Relaxed structures from a DFT study of the etch step (*Si)SiF3 + H(g) → *Si• + SiHF3(g) (H• breaking the last Si-Si back bond) on Si(111), with one H on each top Si atom

They can include metastable forms and reference structures, such as a clean host or a free molecule. Learned potentials proposed many of the starting structures, and made any amorphous part.

A slab (F3H18Si55, net moment 1 μB), relaxed in r2SCAN+rVV10 with the first 27 atoms held:
76
Lattice="11.531 0 0 -5.7655 9.9861 0 0 0 27.5" pbc="T T F"
H 1.922 1.11 6
H 5.765 1.11 6
H 9.609 1.11 6
H 0 4.438 6
H 3.844 4.438 6
H 7.687 4.438 6
H -1.922 7.767 6
H 1.922 7.767 6
H 5.766 7.767 6
Si 1.922 1.11 7.496
Si 5.765 1.11 7.496
Si 9.609 1.11 7.496
Si 0 4.438 7.496
Si 3.844 4.438 7.496
Si 7.687 4.438 7.496
Si -1.922 7.767 7.496
Si 1.922 7.767 7.496
Si 5.766 7.767 7.496
Si 0 0 8.28
Si 3.844 0 8.28
Si 7.687 0 8.28
Si -1.922 3.329 8.28
Si 1.922 3.329 8.28
Si 5.766 3.329 8.28
Si -3.844 6.657 8.28
Si 0 6.657 8.28
Si 3.844 6.657 8.28
Si 0.006 0.003 10.625
Si 7.674 0.008 10.609
Si -1.915 3.328 10.631
Si 1.928 3.323 10.631
Si 5.77 3.342 10.642
Si -3.839 6.658 10.635
Si 0.001 6.652 10.628
Si 3.844 6.652 10.625
Si -1.932 9.974 10.64
Si 0.007 2.217 11.423
Si 3.853 2.211 11.416
Si 7.695 2.217 11.41
Si -1.919 5.545 11.425
Si 1.925 5.543 11.416
Si 5.769 5.57 11.445
Si 0.006 8.871 11.406
Si 3.838 8.88 11.357
Si -3.861 8.865 11.451
Si 0.046 8.862 13.749
Si 3.809 8.898 13.666
Si 0.023 2.215 13.777
Si 3.87 2.187 13.767
Si 7.722 2.186 13.755
Si -1.92 5.548 13.778
Si 1.923 5.538 13.769
Si 5.787 5.543 13.807
Si -3.824 8.873 13.815
Si 5.803 1.086 14.53
Si 9.646 1.075 14.519
Si 0.001 4.433 14.542
Si 3.853 4.416 14.502
Si 7.707 4.387 14.528
Si -1.868 7.777 14.524
Si 1.971 7.757 14.519
Si 1.941 1.109 14.557
Si 6.211 7.516 15.022
H 5.116 8.159 15.805
H 9.626 1.03 16.012
H 5.798 1.078 16.024
H 0.004 4.439 16.036
H 7.709 4.364 16.021
H -1.838 7.789 16.017
H 1.994 7.791 16.012
H 1.949 1.129 16.051
H 7.113 6.981 16.101
Si 3.871 4.423 16.819
F 5.096 3.61 17.402
F 2.564 3.786 17.441
F 3.986 5.891 17.399

A slab (F3H18Si55, net moment 1 μB), relaxed in r2SCAN+rVV10 with the first 27 atoms held:
76
Lattice="11.531 0 0 -5.7655 9.9861 0 0 0 27.5" pbc="T T F"
H 1.922 1.11 6
H 5.765 1.11 6
H 9.609 1.11 6
H 0 4.438 6
H 3.844 4.438 6
H 7.687 4.438 6
H -1.922 7.767 6
H 1.922 7.767 6
H 5.766 7.767 6
Si 1.922 1.11 7.496
Si 5.765 1.11 7.496
Si 9.609 1.11 7.496
Si 0 4.438 7.496
Si 3.844 4.438 7.496
Si 7.687 4.438 7.496
Si -1.922 7.767 7.496
Si 1.922 7.767 7.496
Si 5.766 7.767 7.496
Si 0 0 8.28
Si 3.844 0 8.28
Si 7.687 0 8.28
Si -1.922 3.329 8.28
Si 1.922 3.329 8.28
Si 5.766 3.329 8.28
Si -3.844 6.657 8.28
Si 0 6.657 8.28
Si 3.844 6.657 8.28
Si 0.007 0.002 10.625
Si 7.677 0.007 10.609
Si -1.914 3.328 10.631
Si 1.929 3.323 10.632
Si 5.772 3.341 10.642
Si -3.839 6.657 10.636
Si 0.002 6.651 10.629
Si 3.845 6.653 10.625
Si -1.93 9.973 10.64
Si 0.008 2.216 11.423
Si 3.854 2.21 11.416
Si 7.697 2.214 11.409
Si -1.918 5.544 11.425
Si 1.926 5.543 11.416
Si 5.77 5.57 11.446
Si 0.009 8.871 11.406
Si 3.839 8.88 11.359
Si -3.86 8.864 11.452
Si 0.05 8.86 13.749
Si 3.815 8.895 13.668
Si 0.025 2.213 13.777
Si 3.873 2.185 13.766
Si 7.725 2.184 13.754
Si -1.919 5.546 13.777
Si 1.925 5.537 13.769
Si 5.787 5.541 13.809
Si -3.821 8.872 13.816
Si 5.808 1.084 14.53
Si 9.649 1.073 14.519
Si 0.003 4.432 14.541
Si 3.853 4.414 14.503
Si 7.708 4.386 14.528
Si -1.865 7.776 14.524
Si 1.976 7.756 14.52
Si 1.944 1.108 14.558
Si 6.219 7.511 15.027
H 5.141 8.147 15.837
H 9.628 1.031 16.012
H 5.802 1.077 16.023
H 0.006 4.439 16.035
H 7.715 4.361 16.02
H -1.834 7.784 16.017
H 1.996 7.787 16.013
H 1.952 1.129 16.052
H 7.141 6.964 16.081
Si 3.867 4.414 16.819
F 5.093 3.603 17.403
F 2.562 3.77 17.438
F 3.974 5.879 17.407
